Relaxed structures: Pm-3m PdCu3(100) on Pm-3m CoAl(110)

5 cells of PdCu3(100) on 6 of CoAl(110), with [02-1] along [1-10]; the film is strained by +3.1% and −2.8% in the plane and +0.1% along its normal. The learned potential PET-MAD placed the film on the substrate, for up to three pairs of terminations. DFT then relaxed up to 6 Å on each side of the interface, with the rest of the substrate held and the rest of the film rigid, and the same atoms of each slab alone.

The interface (36 Al, 36 Co, 60 Cu and 20 Pd atoms), relaxed in r2SCAN+rVV10:
152
Lattice="0 7.9663 0 -8.4495 0 0 0 0 38.4" pbc="T T F"
Al -7.041 0.005 6.79
Al -4.224 0.005 6.79
Al -1.408 0.005 6.79
Al -7.041 3.988 6.79
Al -4.224 3.988 6.79
Al -1.408 3.988 6.79
Co -8.449 1.994 6.949
Co -5.632 1.994 6.949
Co -2.816 1.994 6.949
Co -8.449 5.978 6.949
Co -5.632 5.978 6.949
Co -2.816 5.978 6.949
Al -7.041 1.991 8.839
Al -4.225 1.991 8.839
Al -1.408 1.991 8.839
Al -7.041 5.974 8.839
Al -4.225 5.974 8.839
Al -1.408 5.974 8.839
Co -5.633 -0.001 8.886
Co -2.816 -0.001 8.886
Co 0 -0.001 8.886
Co -5.633 3.982 8.886
Co -2.816 3.982 8.886
Co 0 3.982 8.886
Al -7.042 0 10.833
Al -4.225 0 10.833
Al -1.409 0 10.833
Co -5.633 1.992 10.843
Co -2.816 1.992 10.843
Co 0 1.992 10.843
Al -7.042 3.983 10.833
Al -4.225 3.983 10.833
Al -1.409 3.983 10.833
Co -5.633 5.975 10.843
Co -2.816 5.975 10.843
Co 0 5.975 10.843
Co -2.82 0.001 12.822
Co 0 0 12.823
Al -7.04 1.996 12.834
Al -4.221 1.997 12.832
Al -1.404 1.997 12.831
Co -5.638 3.985 12.838
Co -2.812 3.982 12.838
Co 0 3.983 12.843
Al -7.046 5.969 12.83
Al -4.228 5.969 12.831
Al -1.41 5.97 12.834
Co -5.63 7.965 12.822
Al -7.018 0.003 14.801
Al -4.224 0 14.824
Co -5.621 1.996 14.802
Co -2.796 2.002 14.813
Co -0.001 1.991 14.816
Al -4.226 3.983 14.837
Co -5.654 5.964 14.81
Co -2.829 5.97 14.8
Co 0 5.976 14.814
Al -1.431 7.964 14.802
Al -7.058 3.977 14.871
Al -1.393 3.989 14.872
Co -8.447 7.965 16.64
Co -5.622 0.005 16.747
Co -2.826 7.961 16.748
Al -7.011 1.95 16.839
Al -4.131 2.014 16.818
Co -5.635 3.926 16.794
Co -2.819 4.042 16.793
Al -4.32 5.952 16.811
Al -1.442 6.017 16.839
Al -1.374 1.953 16.891
Co -0.003 3.983 16.907
Al -7.075 6.011 16.883
Pd -5.299 1.625 18.873
Cu -4.237 3.99 18.914
Pd -3.184 6.355 18.875
Pd -0.031 0.005 19.017
Cu -2.623 0.87 19.014
Pd -1.768 3.234 18.981
Pd -6.712 4.737 18.979
Cu -5.875 7.111 19.014
Cu -7.785 2.456 19.085
Cu -0.7 5.514 19.092
Cu -4.246 0.005 20.719
Cu -6.797 0.804 20.81
Cu -0.927 1.604 20.824
Cu -3.47 2.429 20.779
Cu -5.92 3.182 20.817
Cu -2.566 4.793 20.816
Cu -5.017 5.548 20.777
Cu -7.561 6.372 20.82
Cu -1.696 7.172 20.817
Cu -0.016 3.985 20.868
Pd -0.019 0.004 22.613
Cu -2.568 0.805 22.605
Pd -5.087 1.584 22.602
Cu -7.627 2.392 22.63
Pd -1.731 3.192 22.618
Cu -4.244 3.988 22.639
Pd -6.757 4.784 22.617
Cu -0.861 5.583 22.629
Pd -3.404 6.391 22.603
Cu -5.922 7.171 22.603
Cu -4.244 0.005 24.431
Cu -6.779 0.801 24.431
Cu -0.865 1.598 24.431
Cu -3.399 2.395 24.431
Cu -5.934 3.191 24.431
Cu -0.02 3.988 24.431
Cu -2.554 4.785 24.431
Cu -5.089 5.581 24.431
Cu -7.624 6.378 24.431
Cu -1.71 7.174 24.431
Pd -0.02 0.005 26.265
Cu -2.554 0.801 26.265
Pd -5.089 1.598 26.265
Cu -7.624 2.395 26.265
Pd -1.71 3.191 26.265
Cu -4.244 3.988 26.265
Pd -6.779 4.785 26.265
Cu -0.865 5.581 26.265
Pd -3.399 6.378 26.265
Cu -5.934 7.174 26.265
Cu -4.247 0.003 28.07
Cu -6.783 0.802 28.068
Cu -0.868 1.597 28.07
Cu -3.403 2.396 28.068
Cu -5.937 3.19 28.07
Cu -0.023 3.989 28.068
Cu -2.558 4.783 28.07
Cu -5.093 5.582 28.068
Cu -7.627 6.376 28.07
Cu -1.713 7.176 28.068
Pd -0.022 0.002 29.897
Cu -2.558 0.8 29.887
Pd -5.092 1.596 29.897
Cu -7.627 2.394 29.887
Pd -1.712 3.189 29.897
Cu -4.248 3.987 29.887
Pd -6.782 4.782 29.897
Cu -0.868 5.58 29.887
Pd -3.402 6.375 29.897
Cu -5.938 7.173 29.887
Cu -6.782 0.799 31.649
Cu -3.402 2.393 31.649
Cu -0.022 3.986 31.649
Cu -5.092 5.579 31.649
Cu -1.712 7.173 31.649
Cu -4.247 0.002 31.674
Cu -0.867 1.595 31.674
Cu -5.937 3.189 31.674
Cu -2.557 4.782 31.674
Cu -7.627 6.375 31.674

The strained slab of Pm-3m PdCu3(100) alone (60 Cu and 20 Pd atoms), relaxed in r2SCAN+rVV10:
80
Lattice="0 7.9663 0 -8.4495 0 0 0 0 25.92" pbc="T T F"
Pd -0.022 0.006 6.607
Pd -5.093 1.6 6.607
Pd -1.712 3.192 6.607
Pd -6.779 4.785 6.607
Pd -3.4 6.378 6.607
Cu -2.557 0.803 6.739
Cu -7.627 2.396 6.739
Cu -4.245 3.989 6.74
Cu -0.865 5.581 6.739
Cu -5.936 7.176 6.74
Cu -4.246 0.006 8.424
Cu -6.782 0.803 8.431
Cu -0.867 1.599 8.425
Cu -3.401 2.396 8.432
Cu -5.936 3.192 8.425
Cu -0.021 3.988 8.431
Cu -2.555 4.786 8.425
Cu -5.09 5.582 8.432
Cu -7.626 6.379 8.425
Cu -1.711 7.176 8.431
Pd -0.021 0.006 10.262
Cu -2.556 0.803 10.257
Pd -5.091 1.599 10.262
Cu -7.625 2.396 10.257
Pd -1.711 3.192 10.263
Cu -4.245 3.989 10.256
Pd -6.78 4.786 10.263
Cu -0.866 5.583 10.256
Pd -3.401 6.38 10.262
Cu -5.936 7.176 10.255
Cu -4.245 0.006 12.073
Cu -6.78 0.803 12.073
Cu -0.866 1.6 12.073
Cu -3.4 2.396 12.073
Cu -5.935 3.193 12.073
Cu -0.021 3.99 12.073
Cu -2.555 4.786 12.073
Cu -5.09 5.583 12.073
Cu -7.625 6.379 12.073
Cu -1.71 7.176 12.073
Pd -0.021 0.006 13.907
Cu -2.555 0.803 13.907
Pd -5.09 1.6 13.907
Cu -7.625 2.396 13.907
Pd -1.71 3.193 13.907
Cu -4.245 3.99 13.907
Pd -6.78 4.786 13.907
Cu -0.866 5.583 13.907
Pd -3.4 6.379 13.907
Cu -5.935 7.176 13.907
Cu -4.248 0.005 15.712
Cu -6.784 0.804 15.71
Cu -0.869 1.598 15.712
Cu -3.404 2.397 15.71
Cu -5.938 3.192 15.712
Cu -0.024 3.991 15.71
Cu -2.558 4.785 15.712
Cu -5.094 5.584 15.71
Cu -7.628 6.378 15.712
Cu -1.714 7.177 15.71
Pd -0.023 0.004 17.538
Cu -2.559 0.802 17.529
Pd -5.093 1.597 17.538
Cu -7.628 2.395 17.529
Pd -1.713 3.191 17.538
Cu -4.249 3.989 17.529
Pd -6.783 4.784 17.538
Cu -0.869 5.582 17.529
Pd -3.403 6.377 17.538
Cu -5.939 7.175 17.529
Cu -4.248 0.004 19.316
Cu -6.783 0.801 19.291
Cu -0.868 1.597 19.316
Cu -3.403 2.394 19.291
Cu -5.938 3.19 19.316
Cu -0.023 3.988 19.291
Cu -2.558 4.784 19.316
Cu -5.093 5.581 19.291
Cu -7.628 6.377 19.316
Cu -1.713 7.174 19.291

The interface (36 Al, 36 Co, 60 Cu and 20 Pd atoms), relaxed in r2SCAN+rVV10:
152
Lattice="0 7.9663 0 -8.4495 0 0 0 0 38.4" pbc="T T F"
Al -7.041 0.005 6.791
Al -4.224 0.005 6.791
Al -1.408 0.005 6.791
Al -7.041 3.988 6.791
Al -4.224 3.988 6.791
Al -1.408 3.988 6.791
Co -8.449 1.994 6.949
Co -5.632 1.994 6.949
Co -2.816 1.994 6.949
Co -8.449 5.978 6.949
Co -5.632 5.978 6.949
Co -2.816 5.978 6.949
Al -7.041 1.991 8.84
Al -4.225 1.991 8.84
Al -1.408 1.991 8.84
Al -7.041 5.974 8.84
Al -4.225 5.974 8.84
Al -1.408 5.974 8.84
Co -5.633 -0.001 8.886
Co -2.816 -0.001 8.886
Co 0 -0.001 8.886
Co -5.633 3.982 8.886
Co -2.816 3.982 8.886
Co 0 3.982 8.886
Al -7.042 0 10.834
Al -4.225 0 10.834
Al -1.409 0 10.834
Co -5.633 1.992 10.844
Co -2.816 1.992 10.844
Co 0 1.992 10.844
Al -7.042 3.983 10.834
Al -4.225 3.983 10.834
Al -1.409 3.983 10.834
Co -5.633 5.975 10.844
Co -2.816 5.975 10.844
Co 0 5.975 10.844
Co -8.447 0 12.826
Co -5.63 0.002 12.833
Co -2.816 0 12.832
Al -7.034 1.994 12.83
Al -4.227 1.994 12.834
Al -1.407 1.993 12.832
Co -8.448 3.984 12.831
Co -5.631 3.983 12.838
Co -2.824 3.984 12.836
Al -7.041 5.973 12.823
Al -4.227 5.974 12.828
Al -1.41 5.973 12.817
Al -7.039 0.003 14.829
Al -4.216 0.006 14.84
Al -1.385 0.009 14.824
Co -8.426 1.997 14.797
Co -5.627 1.996 14.833
Co -2.826 1.991 14.81
Al -1.429 3.973 14.823
Co -5.638 5.976 14.792
Co -2.812 5.978 14.8
Co -0.015 5.966 14.785
Al -7.035 3.981 14.85
Al -4.232 3.982 14.866
Co -8.418 0.017 16.791
Co -2.739 0.031 16.783
Al -1.375 1.991 16.776
Co -2.833 3.952 16.838
Co -0.059 3.963 16.765
Al -7.136 5.947 16.774
Al -4.224 6.028 16.771
Al -1.429 5.968 16.794
Co -5.649 7.913 16.768
Al -4.235 1.934 16.883
Al -6.999 2.031 16.887
Co -5.63 4.053 16.862
Cu -0.03 1.528 18.835
Cu -1.424 4.562 18.832
Cu -6.053 6.275 18.822
Cu -1.067 7.218 18.843
Cu -6.035 0.792 18.927
Cu -2.604 2.19 18.873
Cu -7.367 3.916 18.859
Cu -3.895 5.053 18.899
Cu -3.773 7.625 18.861
Cu -5.049 2.968 18.955
Pd -7.601 7.772 20.605
Cu -1.693 0.655 20.738
Pd -0.766 3.023 20.705
Cu -8.366 5.412 20.665
Pd -2.479 6.183 20.683
Pd -4.203 1.388 20.755
Cu -6.739 2.24 20.778
Cu -3.27 3.745 20.813
Pd -5.808 4.617 20.75
Cu -5.016 6.99 20.892
Cu -5.91 0.622 22.546
Cu -8.4 1.393 22.516
Cu -7.557 3.822 22.541
Cu -1.606 4.616 22.535
Cu -6.749 6.202 22.526
Cu -0.785 6.99 22.511
Cu -2.459 2.199 22.556
Cu -5.022 2.998 22.557
Cu -4.137 5.376 22.567
Cu -3.297 7.775 22.554
Cu -1.634 0.614 24.356
Pd -4.169 1.41 24.356
Cu -6.704 2.207 24.356
Pd -0.789 3.003 24.356
Cu -3.324 3.8 24.356
Pd -5.859 4.597 24.356
Cu -8.393 5.393 24.356
Pd -2.479 6.19 24.356
Cu -5.013 6.987 24.356
Pd -7.548 7.783 24.356
Cu -5.859 0.614 26.19
Cu -8.393 1.41 26.19
Cu -2.479 2.207 26.19
Cu -5.013 3.003 26.19
Cu -7.548 3.8 26.19
Cu -1.634 4.597 26.19
Cu -4.169 5.393 26.19
Cu -6.704 6.19 26.19
Cu -0.789 6.987 26.19
Cu -3.324 7.783 26.19
Cu -1.635 0.612 27.991
Pd -4.168 1.409 27.996
Cu -6.705 2.205 27.991
Pd -0.788 3.002 27.996
Cu -3.325 3.799 27.991
Pd -5.858 4.595 27.996
Cu -8.395 5.392 27.991
Pd -2.478 6.189 27.996
Cu -5.015 6.985 27.991
Pd -7.548 7.782 27.996
Cu -5.861 0.611 29.812
Cu -8.398 1.408 29.822
Cu -2.481 2.204 29.812
Cu -5.019 3.001 29.822
Cu -7.551 3.797 29.812
Cu -1.639 4.594 29.822
Cu -4.171 5.39 29.812
Cu -6.708 6.187 29.822
Cu -0.791 6.984 29.812
Cu -3.329 7.781 29.822
Cu -1.637 0.61 31.497
Cu -6.707 2.203 31.497
Cu -3.327 3.796 31.497
Cu -8.397 5.389 31.497
Cu -5.017 6.983 31.497
Pd -4.172 1.407 31.658
Pd -0.792 3 31.658
Pd -5.862 4.593 31.658
Pd -2.482 6.187 31.658
Pd -7.552 7.78 31.658

The strained slab of Pm-3m PdCu3(100) alone (60 Cu and 20 Pd atoms), relaxed in r2SCAN+rVV10:
80
Lattice="0 7.9663 0 -8.4495 0 0 0 0 25.92" pbc="T T F"
Cu -5.857 0.62 6.631
Cu -8.393 1.415 6.606
Cu -2.475 2.21 6.631
Cu -5.003 3.009 6.607
Cu -7.545 3.803 6.63
Cu -1.632 4.602 6.606
Cu -4.17 5.402 6.63
Cu -6.705 6.196 6.606
Cu -0.788 6.994 6.63
Cu -3.322 7.789 6.606
Cu -1.633 0.619 8.39
Pd -4.168 1.415 8.387
Cu -6.701 2.212 8.389
Pd -0.786 3.01 8.385
Cu -3.323 3.805 8.386
Pd -5.857 4.602 8.385
Cu -8.392 5.399 8.388
Pd -2.477 6.195 8.385
Cu -5.013 6.992 8.388
Pd -7.547 7.79 8.386
Cu -5.857 0.619 10.212
Cu -8.392 1.417 10.209
Cu -2.476 2.215 10.21
Cu -5.014 3.009 10.21
Cu -7.546 3.808 10.211
Cu -1.635 4.603 10.209
Cu -4.167 5.4 10.211
Cu -6.704 6.196 10.209
Cu -0.788 6.993 10.212
Cu -3.324 7.788 10.209
Cu -1.63 0.621 12.013
Pd -4.165 1.417 12.013
Cu -6.7 2.214 12.013
Pd -0.785 3.011 12.013
Cu -3.32 3.807 12.013
Pd -5.855 4.604 12.013
Cu -8.39 5.401 12.013
Pd -2.475 6.197 12.013
Cu -5.01 6.994 12.013
Pd -7.545 7.79 12.013
Cu -5.855 0.621 13.847
Cu -8.39 1.417 13.847
Cu -2.475 2.214 13.847
Cu -5.01 3.011 13.847
Cu -7.545 3.807 13.847
Cu -1.63 4.604 13.847
Cu -4.165 5.401 13.847
Cu -6.7 6.197 13.847
Cu -0.785 6.994 13.847
Cu -3.32 7.79 13.847
Cu -1.631 0.619 15.648
Cu -6.701 2.212 15.648
Cu -3.321 3.806 15.648
Cu -8.391 5.399 15.648
Cu -5.011 6.992 15.648
Pd -4.164 1.416 15.652
Pd -0.784 3.009 15.652
Pd -5.854 4.602 15.652
Pd -2.474 6.196 15.652
Pd -7.544 7.789 15.652
Cu -5.857 0.618 17.469
Cu -8.395 1.415 17.479
Cu -2.477 2.211 17.469
Cu -5.015 3.008 17.479
Cu -7.547 3.804 17.469
Cu -1.635 4.601 17.479
Cu -4.167 5.397 17.469
Cu -6.705 6.194 17.479
Cu -0.787 6.991 17.469
Cu -3.325 7.788 17.479
Cu -1.634 0.617 19.153
Cu -6.703 2.21 19.153
Cu -3.324 3.803 19.153
Cu -8.393 5.396 19.153
Cu -5.013 6.99 19.153
Pd -4.168 1.414 19.314
Pd -0.788 3.007 19.314
Pd -5.858 4.601 19.314
Pd -2.478 6.194 19.314
Pd -7.548 7.787 19.314
